Relaxed structures: In0.5Al0.0625Ga0.4375As/Al0.625Ga0.375As0.25Sb0.75 on InP(001)

Each layer is strained to the substrate's lattice, and an alloy is one quasirandom cell.

A superlattice of the two layers (Al18As31Ga16In14Sb17), relaxed in r2SCAN:
96
Lattice="8.3226 0 0 0 8.3226 0 0 0 35.9937" pbc="T T T"
In 0.05 4.181 0.593
In 0.026 8.301 0.637
Ga 4.113 4.189 0.73
In 4.151 8.304 0.821
As 6.17 4.165 2.06
As 2.153 4.248 2.197
As 6.302 0.004 2.251
As 2.035 8.223 2.329
In 2.093 2.113 3.737
In 6.226 2.142 3.725
Ga 2.094 6.196 3.712
In 6.232 6.187 3.72
As 0.109 6.127 5.15
As 4.055 6.234 5.212
As 4.16 2.078 5.332
As 8.32 2.192 5.272
Ga 0.04 4.197 6.65
Ga 4.129 4.19 6.628
Ga 4.122 8.285 6.639
In 0.03 8.287 6.653
As 6.239 4.27 7.94
As 2.093 4.164 8.048
As 6.125 8.217 8.05
As 2.191 0.004 8.157
Al 6.206 6.206 9.438
Ga 2.125 2.124 9.471
In 6.206 2.119 9.455
Ga 2.121 6.206 9.454
As 8.319 6.233 10.726
As 0.109 2.083 10.85
As 4.167 6.125 10.852
As 4.058 2.197 10.976
In 0.022 4.202 12.376
Ga 4.127 4.207 12.397
In 0.051 8.275 12.357
In 4.121 8.282 12.352
As 6.242 0.001 13.844
As 6.139 4.166 13.812
As 2.173 4.28 13.892
As 2.091 8.203 13.981
In 2.11 2.106 15.364
In 6.209 2.079 15.399
Ga 2.11 6.215 15.413
In 6.213 6.248 15.403
As 0.103 6.236 16.84
As 0.016 2.082 16.915
As 4.056 6.255 16.931
As 4.14 2.064 17.011
Ga 0.014 4.178 18.215
Al 0.111 8.306 18.232
Al 4.145 4.177 18.282
Al 4.039 8.305 18.35
Sb 2.038 4.161 19.828
Sb 6.283 4.18 19.826
As 2.024 8.316 19.789
Sb 6.285 8.295 19.755
Al 1.97 1.967 21.276
Al 1.969 6.349 21.286
Al 6.372 2.041 21.364
Al 6.371 6.275 21.412
As 0.04 2.036 22.808
Sb 4.142 2.035 22.779
As 0.049 6.279 22.831
Sb 4.132 6.282 22.805
Ga 0.031 4.149 24.159
Ga 0.069 0.005 24.269
Ga 4.153 4.149 24.291
Al 4.046 0.008 24.43
As 2.025 0.009 25.807
Sb 6.269 0.001 25.82
Sb 2.055 4.158 25.805
Sb 6.281 4.156 25.802
Ga 2.051 1.991 27.275
Al 2.052 6.355 27.274
Ga 6.261 2.067 27.388
Al 6.26 6.253 27.406
Sb 0.035 2.032 28.924
Sb 4.118 2.039 28.893
Sb 4.113 6.289 28.921
Sb 0.04 6.291 28.951
Ga 0.036 4.15 30.415
Al 4.136 4.155 30.45
Al 0.094 0.009 30.601
Al 4.049 0.012 30.59
Sb 6.279 4.147 31.992
Sb 2.055 4.155 32.038
As 2.066 0.008 32.078
Sb 6.237 0.018 32.081
Al 1.999 1.994 33.549
Al 2.004 6.331 33.53
Al 6.342 6.219 33.611
Al 6.335 2.107 33.665
As 0.045 2.06 35.026
As 0.034 6.262 34.982
Sb 4.125 2.142 35.116
Sb 4.149 6.189 35.066
